Relaxed crystal structures

Cr2InAs3 (P-3m1), relaxed in r2SCAN+rVV10:
{"group": "P-3m1", "cell": {"a": 3.775, "c": 9.054}, "sites": [["Cr", "2d", "1/3", "2/3", 0.3547], ["In", "1a", 0, 0, 0], ["As", "1b", 0, 0, 0.5], ["As", "2d", "1/3", "2/3", 0.7988]]}

Cr2InAs3 (R3m), relaxed in r2SCAN+rVV10:
{"group": "R3m", "cell": {"a": 3.846, "c": 28.203}, "sites": [["As", "3a", 0, 0, 0], ["Cr", "3a", 0, 0, 0.3728], ["As", "3a", 0, 0, 0.756], ["Cr", "3a", 0, 0, 0.4694], ["As", "3a", 0, 0, 0.186], ["In", "3a", 0, 0, 0.908]]}

Cr2InAs3 (Immm), relaxed in r2SCAN+rVV10:
{"group": "Immm", "cell": {"a": 3.783, "b": 5.313, "c": 11.305}, "sites": [["Cr", "4i", 0, 0, 0.3372], ["In", "2a", 0, 0, 0], ["As", "2d", 0.5, 0, 0.5], ["As", "4j", 0.5, 0, 0.1858]]}

Cr2InAs3 (P3), relaxed in r2SCAN+rVV10:
{"group": "P3", "cell": {"a": 7.473, "c": 15.754}, "sites": [["As", "1c", "2/3", "1/3", 0], ["As", "3d", 0.1356, 0.3233, 0.0082], ["Cr", "1a", 0, 0, 0.0948], ["Cr", "3d", 0.5122, 0.0002, 0.0905], ["As", "1b", "1/3", "2/3", 0.1781], ["As", "3d", 0.3332, 0.164, 0.1826], ["Cr", "1a", 0, 0, 0.27], ["Cr", "3d", 0.4991, -0.0042, 0.2656], ["As", "1c", "2/3", "1/3", 0.3484], ["As", "3d", 0.1677, 0.3376, 0.3554], ["Cr", "1a", 0, 0, 0.4451], ["Cr", "3d", 0.5118, 0.0164, 0.4405], ["As", "3d", 0.329, 0.1559, 0.5244], ["In", "3d", 0.3321, 0.0144, 0.678], ["As", "3d", 0.6555, -0.0085, 0.7418], ["In", "3d", 0.7828, 0.1131, 0.8997]]}

Cr2InAs3 (P3m1), relaxed in r2SCAN+rVV10:
{"group": "P3m1", "cell": {"a": 3.928, "c": 116.886}, "sites": [["As", "1b", "1/3", "2/3", 0.001], ["Cr", "1a", 0, 0, 0.0104], ["As", "1c", "2/3", "1/3", 0.0226], ["Cr", "1a", 0, 0, 0.0333], ["As", "1b", "1/3", "2/3", 0.0447], ["Cr", "1a", 0, 0, 0.0558], ["As", "1c", "2/3", "1/3", 0.0671], ["Cr", "1a", 0, 0, 0.0782], ["As", "1b", "1/3", "2/3", 0.0895], ["Cr", "1a", 0, 0, 0.1007], ["As", "1c", "2/3", "1/3", 0.1119], ["Cr", "1a", 0, 0, 0.1231], ["As", "1b", "1/3", "2/3", 0.1343], ["Cr", "1a", 0, 0, 0.1455], ["As", "1c", "2/3", "1/3", 0.1567], ["Cr", "1a", 0, 0, 0.1679], ["As", "1b", "1/3", "2/3", 0.1791], ["Cr", "1a", 0, 0, 0.1903], ["As", "1c", "2/3", "1/3", 0.2015], ["Cr", "1a", 0, 0, 0.2127], ["As", "1b", "1/3", "2/3", 0.2239], ["Cr", "1a", 0, 0, 0.2351], ["As", "1c", "2/3", "1/3", 0.2463], ["Cr", "1a", 0, 0, 0.2575], ["As", "1b", "1/3", "2/3", 0.2687], ["Cr", "1a", 0, 0, 0.2799], ["As", "1c", "2/3", "1/3", 0.2911], ["Cr", "1a", 0, 0, 0.3023], ["As", "1b", "1/3", "2/3", 0.3135], ["Cr", "1a", 0, 0, 0.3247], ["As", "1c", "2/3", "1/3", 0.3359], ["Cr", "1a", 0, 0, 0.3471], ["As", "1b", "1/3", "2/3", 0.3583], ["Cr", "1a", 0, 0, 0.3695], ["As", "1c", "2/3", "1/3", 0.3807], ["Cr", "1a", 0, 0, 0.3919], ["As", "1b", "1/3", "2/3", 0.4031], ["Cr", "1a", 0, 0, 0.4143], ["As", "1c", "2/3", "1/3", 0.4255], ["Cr", "1a", 0, 0, 0.4367], ["As", "1b", "1/3", "2/3", 0.4479], ["Cr", "1a", 0, 0, 0.4591], ["As", "1c", "2/3", "1/3", 0.4703], ["Cr", "1a", 0, 0, 0.4815], ["As", "1b", "1/3", "2/3", 0.4927], ["Cr", "1a", 0, 0, 0.5039], ["As", "1c", "2/3", "1/3", 0.5151], ["Cr", "1a", 0, 0, 0.5264], ["As", "1b", "1/3", "2/3", 0.5376], ["Cr", "1a", 0, 0, 0.5488], ["As", "1c", "2/3", "1/3", 0.5597], ["Cr", "1a", 0, 0, 0.5714], ["As", "1b", "1/3", "2/3", 0.5836], ["In", "1c", "2/3", "1/3", 0.596], ["As", "1c", "2/3", "1/3", 0.6184], ["In", "1a", 0, 0, 0.6282], ["As", "1a", 0, 0, 0.6504], ["In", "1b", "1/3", "2/3", 0.6601], ["As", "1b", "1/3", "2/3", 0.6822], ["In", "1c", "2/3", "1/3", 0.6919], ["As", "1c", "2/3", "1/3", 0.7141], ["In", "1a", 0, 0, 0.7238], ["As", "1a", 0, 0, 0.7459], ["In", "1b", "1/3", "2/3", 0.7556], ["As", "1b", "1/3", "2/3", 0.7777], ["In", "1c", "2/3", "1/3", 0.7874], ["As", "1c", "2/3", "1/3", 0.8096], ["In", "1a", 0, 0, 0.8193], ["As", "1a", 0, 0, 0.8414], ["In", "1b", "1/3", "2/3", 0.8511], ["As", "1b", "1/3", "2/3", 0.8732], ["In", "1c", "2/3", "1/3", 0.883], ["As", "1c", "2/3", "1/3", 0.905], ["In", "1a", 0, 0, 0.9148], ["As", "1a", 0, 0, 0.9369], ["In", "1c", "2/3", "1/3", 0.9468], ["As", "1c", "2/3", "1/3", 0.9688], ["In", "1b", "1/3", "2/3", 0.979]]}

Cr2InAs3 (Pmn21), relaxed in r2SCAN+rVV10:
{"group": "Pmn2_1", "cell": {"a": 3.885, "b": 28.891, "c": 6.449}, "sites": [["As", "2a", 0, 0.0002, 0.3308], ["Cr", "2a", 0, 0.0465, 0.6693], ["Cr", "2a", 0, 0.9536, 0.6683], ["As", "2a", 0, 0.0929, 0.0065], ["As", "2a", 0, 0.9072, 0.0068], ["Cr", "2a", 0, 0.1397, 0.6685], ["Cr", "2a", 0, 0.8608, 0.6685], ["As", "2a", 0, 0.1858, 0.3243], ["As", "2a", 0, 0.8145, 0.3333], ["Cr", "2a", 0, 0.2307, 0.6599], ["Cr", "2a", 0, 0.7642, 0.6635], ["As", "2a", 0, 0.3, 0.066], ["As", "2a", 0, 0.73, 0.005], ["In", "2a", 0, 0.6705, 0.3098], ["In", "2a", 0, 0.3785, 0.2915], ["As", "2a", 0, 0.6018, 1.048], ["In", "2a", 0, 0.5284, 0.2938], ["As", "2a", 0, 0.4554, 0.0538]]}

Cr2InAs3 (Pmn21), relaxed in r2SCAN+rVV10:
{"group": "Pmn2_1", "cell": {"a": 3.903, "b": 57.961, "c": 6.426}, "sites": [["As", "2a", 0, 0, 0.0069], ["Cr", "2a", 0, 0.0231, 0.6679], ["Cr", "2a", 0, 0.9769, 0.6679], ["As", "2a", 0, 0.0462, 0.3292], ["As", "2a", 0, 0.9538, 0.3292], ["Cr", "2a", 0, 0.0693, 0.6681], ["Cr", "2a", 0, 0.9306, 0.6679], ["As", "2a", 0, 0.0924, 0.0067], ["As", "2a", 0, 0.9076, 0.0068], ["Cr", "2a", 0, 0.1156, 0.6677], ["Cr", "2a", 0, 0.8844, 0.6681], ["As", "2a", 0, 0.1386, 0.3292], ["As", "2a", 0, 0.8615, 0.3287], ["Cr", "2a", 0, 0.1619, 0.6679], ["Cr", "2a", 0, 0.8382, 0.6673], ["As", "2a", 0, 0.1849, 0.006], ["As", "2a", 0, 0.815, 0.0065], ["Cr", "2a", 0, 0.2083, 0.667], ["Cr", "2a", 0, 0.7919, 0.6668], ["As", "2a", 0, 0.2311, 0.3212], ["As", "2a", 0, 0.7688, 0.3313], ["Cr", "2a", 0, 0.2535, 0.6571], ["Cr", "2a", 0, 0.7436, 0.663], ["As", "2a", 0, 0.2891, 0.0715], ["As", "2a", 0, 0.7269, 0.0063], ["In", "2a", 0, 0.6975, 0.3129], ["In", "2a", 0, 0.3289, 0.2911], ["As", "2a", 0, 0.6633, 0.051], ["In", "2a", 0, 0.6271, 0.2961], ["As", "2a", 0, 0.3679, 0.0599], ["In", "2a", 0, 0.4055, 0.291], ["As", "2a", 0, 0.5911, 0.0557], ["In", "2a", 0, 0.5543, 0.2932], ["As", "2a", 0, 0.4432, 0.0587], ["In", "2a", 0, 0.4803, 0.2921], ["As", "2a", 0, 0.5175, 0.0577]]}

Cr2InAs3 (Pmn21), relaxed in r2SCAN+rVV10:
{"group": "Pmn2_1", "cell": {"a": 3.907, "b": 55.351, "c": 6.668}, "sites": [["As", "2a", 0, 0, -0.0079], ["Cr", "2a", 0, 0.0239, 0.6573], ["Cr", "2a", 0, 0.9761, 0.6573], ["As", "2a", 0, 0.0477, 0.3225], ["As", "2a", 0, 0.9523, 0.3225], ["Cr", "2a", 0, 0.0716, 0.6574], ["Cr", "2a", 0, 0.9284, 0.6574], ["As", "2a", 0, 0.0953, -0.0079], ["As", "2a", 0, 0.9046, -0.0078], ["Cr", "2a", 0, 0.1193, 0.6575], ["Cr", "2a", 0, 0.8807, 0.6572], ["As", "2a", 0, 0.143, 0.3228], ["As", "2a", 0, 0.8569, 0.3224], ["Cr", "2a", 0, 0.1671, 0.657], ["Cr", "2a", 0, 0.8329, 0.6579], ["As", "2a", 0, 0.1907, -0.0077], ["As", "2a", 0, 0.8091, -0.0072], ["Cr", "2a", 0, 0.2149, 0.6592], ["Cr", "2a", 0, 0.7851, 0.6557], ["As", "2a", 0, 0.2376, 0.3275], ["As", "2a", 0, 0.7612, 0.318], ["Cr", "2a", 0, 0.2645, 0.652], ["Cr", "2a", 0, 0.7375, 0.6693], ["As", "2a", 0, 0.2828, 0], ["As", "2a", 0, 0.7099, -0.0053], ["In", "2a", 0, 0.6903, 0.3616], ["As", "2a", 0, 0.6499, 0.5439], ["In", "2a", 0, 0.6617, 0.9201], ["In", "2a", 0, 0.374, 0.8999], ["As", "2a", 0, 0.3675, 0.5206], ["As", "2a", 0, 0.4178, 0.0265], ["In", "2a", 0, 0.4132, 0.4085], ["In", "2a", 0, 0.5565, 0.4039], ["As", "2a", 0, 0.5595, 0.0218], ["As", "2a", 0, 0.512, 0.5231], ["In", "2a", 0, 0.5145, 0.9057]]}

Cr2InAs3 (P1), relaxed in r2SCAN+rVV10:
{"group": "P1", "cell": {"a": 5.614, "b": 6.459, "c": 13.682, "alpha": 82.33, "beta": 86.1, "gamma": 89.93}, "sites": [["Cr", "1a", 0, 0, 0], ["Cr", "1a", 0.0169, 0.5283, 0.8973], ["Cr", "1a", 0.0414, 0.0714, 0.7581], ["Cr", "1a", 0.0628, 0.6113, 0.623], ["Cr", "1a", 0.4935, 0.9877, 0.0386], ["Cr", "1a", 0.5211, 0.5327, 0.8879], ["Cr", "1a", 0.5385, 0.0702, 0.7489], ["Cr", "1a", 0.5656, 0.6195, 0.6333], ["In", "1a", 0.0134, 0.4465, 0.1764], ["In", "1a", 0.3628, 0.57, 0.4537], ["In", "1a", 0.4576, 0.9284, 0.3078], ["In", "1a", 0.9916, 0.1032, 0.4757], ["As", "1a", 0.1452, 0.8469, 0.1685], ["As", "1a", 0.2658, 0.3187, 0.0226], ["As", "1a", 0.2713, 0.301, 0.3324], ["As", "1a", 0.2814, 0.403, 0.7561], ["As", "1a", 0.292, 0.8618, 0.889], ["As", "1a", 0.3075, 0.9417, 0.6169], ["As", "1a", 0.7321, 0.6621, 0.0288], ["As", "1a", 0.7438, 0.1997, 0.8887], ["As", "1a", 0.7951, 0.075, 0.1672], ["As", "1a", 0.8094, 0.2877, 0.6232], ["As", "1a", 0.8085, 0.7409, 0.7585], ["As", "1a", 0.8389, 0.721, 0.4714]]}

Cr2InAs3 (P-6m2), relaxed in r2SCAN+rVV10:
{"group": "P-6m2", "cell": {"a": 3.819, "c": 105.427}, "sites": [["As", "1c", "1/3", "2/3", 0], ["Cr", "2g", 0, 0, 0.0127], ["As", "2i", "2/3", "1/3", 0.0253], ["Cr", "2g", 0, 0, 0.038], ["As", "2h", "1/3", "2/3", 0.0507], ["Cr", "2g", 0, 0, 0.0634], ["As", "2i", "2/3", "1/3", 0.076], ["Cr", "2g", 0, 0, 0.0887], ["As", "2h", "1/3", "2/3", 0.1014], ["Cr", "2g", 0, 0, 0.114], ["As", "2i", "2/3", "1/3", 0.1267], ["Cr", "2g", 0, 0, 0.1394], ["As", "2h", "1/3", "2/3", 0.152], ["Cr", "2g", 0, 0, 0.1647], ["As", "2i", "2/3", "1/3", 0.1774], ["Cr", "2g", 0, 0, 0.1901], ["As", "2h", "1/3", "2/3", 0.2027], ["Cr", "2g", 0, 0, 0.2154], ["As", "2i", "2/3", "1/3", 0.228], ["Cr", "2g", 0, 0, 0.2408], ["As", "2h", "1/3", "2/3", 0.2533], ["Cr", "2g", 0, 0, 0.2662], ["As", "2i", "2/3", "1/3", 0.2786], ["Cr", "2g", 0, 0, 0.2918], ["As", "2h", "1/3", "2/3", 0.3042], ["In", "2i", "2/3", "1/3", 0.3217], ["As", "2g", 0, 0, 0.3375], ["In", "2h", "1/3", "2/3", 0.3539], ["As", "2i", "2/3", "1/3", 0.3699], ["In", "2g", 0, 0, 0.3863], ["As", "2h", "1/3", "2/3", 0.4024], ["In", "2i", "2/3", "1/3", 0.4186], ["As", "2g", 0, 0, 0.4349], ["In", "2h", "1/3", "2/3", 0.451], ["As", "2i", "2/3", "1/3", 0.4673], ["In", "2g", 0, 0, 0.4835], ["As", "1d", "1/3", "2/3", 0.5]]}

Cr2InAs3 (Pmm2), relaxed in r2SCAN+rVV10:
{"group": "Pmm2", "cell": {"a": 3.826, "b": 35.429, "c": 6.211}, "sites": [["As", "1a", 0, 0, 0.8333], ["As", "1c", 0.5, 0, 0.3424], ["Cr", "2g", 0, 0.0397, 0.4895], ["Cr", "2h", 0.5, 0.0392, 0.0026], ["As", "2g", 0, 0.0792, 0.1486], ["As", "2h", 0.5, 0.0781, 0.6583], ["Cr", "2g", 0, 0.1177, 0.4948], ["Cr", "2h", 0.5, 0.1188, -0.0044], ["As", "2g", 0, 0.1595, 0.8327], ["As", "2h", 0.5, 0.1554, 0.3403], ["Cr", "2g", 0, 0.1964, 0.4721], ["Cr", "2h", 0.5, 0.1975, 0.0106], ["As", "2g", 0, 0.2418, 0.163], ["As", "2h", 0.5, 0.2286, 0.6479], ["Cr", "2h", 0.5, 0.2745, -0.0449], ["As", "2g", 0, 0.3113, 0.7633], ["In", "2h", 0.5, 0.3019, 0.4307], ["As", "2h", 0.5, 0.3733, 0.2601], ["In", "2g", 0, 0.3752, -0.0248], ["As", "2g", 0, 0.4379, 0.7547], ["In", "2h", 0.5, 0.4366, 0.4745], ["As", "1d", 0.5, 0.5, 0.2569], ["In", "1b", 0, 0.5, -0.0216]]}

Cr2InAs3 (Pmm2), relaxed in r2SCAN+rVV10:
{"group": "Pmm2", "cell": {"a": 3.888, "b": 63.64, "c": 6.402}, "sites": [["As", "1a", 0, 0, 0.155], ["As", "1c", 0.5, 0, 0.655], ["Cr", "2g", 0, 0.0211, 0.4938], ["Cr", "2h", 0.5, 0.0211, 0.9938], ["As", "2g", 0, 0.0422, 0.8326], ["As", "2h", 0.5, 0.0422, 0.3326], ["Cr", "2g", 0, 0.0634, 0.4938], ["Cr", "2h", 0.5, 0.0634, 0.9939], ["As", "2g", 0, 0.0844, 0.155], ["As", "2h", 0.5, 0.0844, 0.655], ["Cr", "2g", 0, 0.1056, 0.4939], ["Cr", "2h", 0.5, 0.1056, 0.994], ["As", "2g", 0, 0.1266, 0.8328], ["As", "2h", 0.5, 0.1266, 0.3328], ["Cr", "2g", 0, 0.1479, 0.4939], ["Cr", "2h", 0.5, 0.1479, -0.0066], ["As", "2g", 0, 0.1688, 0.1547], ["As", "2h", 0.5, 0.1688, 0.6549], ["Cr", "2g", 0, 0.1902, 0.4944], ["Cr", "2h", 0.5, 0.1902, 0.9935], ["As", "2g", 0, 0.2113, 0.8359], ["As", "2h", 0.5, 0.2107, 0.3321], ["Cr", "2g", 0, 0.2324, 0.493], ["Cr", "2h", 0.5, 0.2331, -0.0031], ["As", "2g", 0, 0.254, 0.1724], ["As", "2h", 0.5, 0.2517, 0.6426], ["Cr", "2h", 0.5, 0.2747, 1.0031], ["As", "2g", 0, 0.2977, 0.8627], ["In", "2h", 0.5, 0.2933, 0.5612], ["As", "2h", 0.5, 0.3298, 0.3611], ["In", "2g", 0, 0.3312, 1.0921], ["As", "2g", 0, 0.3652, 0.8651], ["In", "2h", 0.5, 0.3636, 0.5987], ["As", "2h", 0.5, 0.3979, 0.366], ["In", "2g", 0, 0.3989, 1.0985], ["As", "2g", 0, 0.4325, 0.8645], ["In", "2h", 0.5, 0.4319, 0.597], ["As", "2h", 0.5, 0.466, 0.3654], ["In", "2g", 0, 0.4662, 1.0979], ["As", "1b", 0, 0.5, 0.8645], ["In", "1d", 0.5, 0.5, 0.597]]}

InAs (Fm-3m), no spin, relaxed in r2SCAN+rVV10:
{"group": "Fm-3m", "cell": {"a": 5.659}, "sites": [["In", "4a", 0, 0, 0], ["As", "4b", 0.5, 0.5, 0.5]]}

Cr2InAs3 (Cmc21), relaxed in r2SCAN+rVV10:
{"group": "Cmc2_1", "cell": {"a": 3.799, "b": 19.919, "c": 5.93}, "sites": [["Cr", "4a", 0, 0.0071, 0.0047], ["Cr", "4a", 0, 0.3328, 0], ["In", "4a", 0, 0.6581, -0.0008], ["As", "4a", 0, 0.1042, 0.7094], ["As", "4a", 0, 0.4509, 0.7784], ["As", "4a", 0, 0.7779, 0.7623]]}

Cr2InAs3 (P21212), relaxed in r2SCAN+rVV10:
{"group": "P2_12_12", "cell": {"a": 5.925, "b": 6.284, "c": 26.125}, "sites": [["Cr", "2a", 0, 0, 0.0312], ["Cr", "2a", 0, 0, 0.1684], ["Cr", "2a", 0, 0, 0.7518], ["Cr", "2a", 0, 0, 0.8979], ["Cr", "2b", 0, 0.5, 0.1054], ["Cr", "2b", 0, 0.5, 0.2334], ["Cr", "2b", 0, 0.5, 0.8297], ["Cr", "2b", 0, 0.5, 0.9685], ["In", "2a", 0, 0, 0.3015], ["In", "2a", 0, 0, 0.5055], ["In", "2b", 0, 0.5, 0.3878], ["In", "2b", 0, 0.5, 0.6205], ["As", "4c", 0.2164, 0.8062, 0.6749], ["As", "4c", 0.2359, 0.8307, 0.8271], ["As", "4c", 0.2397, 0.3174, 0.7655], ["As", "4c", 0.2447, 0.7676, 0.4421], ["As", "4c", 0.2458, 0.328, 0.0365], ["As", "4c", 0.2497, 0.8319, 0.1002]]}

Cr2InAs3 (P-6m2), relaxed in r2SCAN:
{"group": "P-6m2", "cell": {"a": 3.833, "c": 105.934}, "sites": [["As", "1c", "1/3", "2/3", 0], ["Cr", "2g", 0, 0, 0.0127], ["As", "2i", "2/3", "1/3", 0.0254], ["Cr", "2g", 0, 0, 0.038], ["As", "2h", "1/3", "2/3", 0.0507], ["Cr", "2g", 0, 0, 0.0634], ["As", "2i", "2/3", "1/3", 0.0761], ["Cr", "2g", 0, 0, 0.0887], ["As", "2h", "1/3", "2/3", 0.1014], ["Cr", "2g", 0, 0, 0.1141], ["As", "2i", "2/3", "1/3", 0.1268], ["Cr", "2g", 0, 0, 0.1394], ["As", "2h", "1/3", "2/3", 0.1521], ["Cr", "2g", 0, 0, 0.1648], ["As", "2i", "2/3", "1/3", 0.1774], ["Cr", "2g", 0, 0, 0.1901], ["As", "2h", "1/3", "2/3", 0.2028], ["Cr", "2g", 0, 0, 0.2155], ["As", "2i", "2/3", "1/3", 0.2281], ["Cr", "2g", 0, 0, 0.2409], ["As", "2h", "1/3", "2/3", 0.2534], ["Cr", "2g", 0, 0, 0.2663], ["As", "2i", "2/3", "1/3", 0.2787], ["Cr", "2g", 0, 0, 0.2919], ["As", "2h", "1/3", "2/3", 0.3043], ["In", "2i", "2/3", "1/3", 0.3218], ["As", "2g", 0, 0, 0.3376], ["In", "2h", "1/3", "2/3", 0.354], ["As", "2i", "2/3", "1/3", 0.37], ["In", "2g", 0, 0, 0.3863], ["As", "2h", "1/3", "2/3", 0.4025], ["In", "2i", "2/3", "1/3", 0.4186], ["As", "2g", 0, 0, 0.435], ["In", "2h", "1/3", "2/3", 0.451], ["As", "2i", "2/3", "1/3", 0.4674], ["In", "2g", 0, 0, 0.4835], ["As", "1d", "1/3", "2/3", 0.5]]}
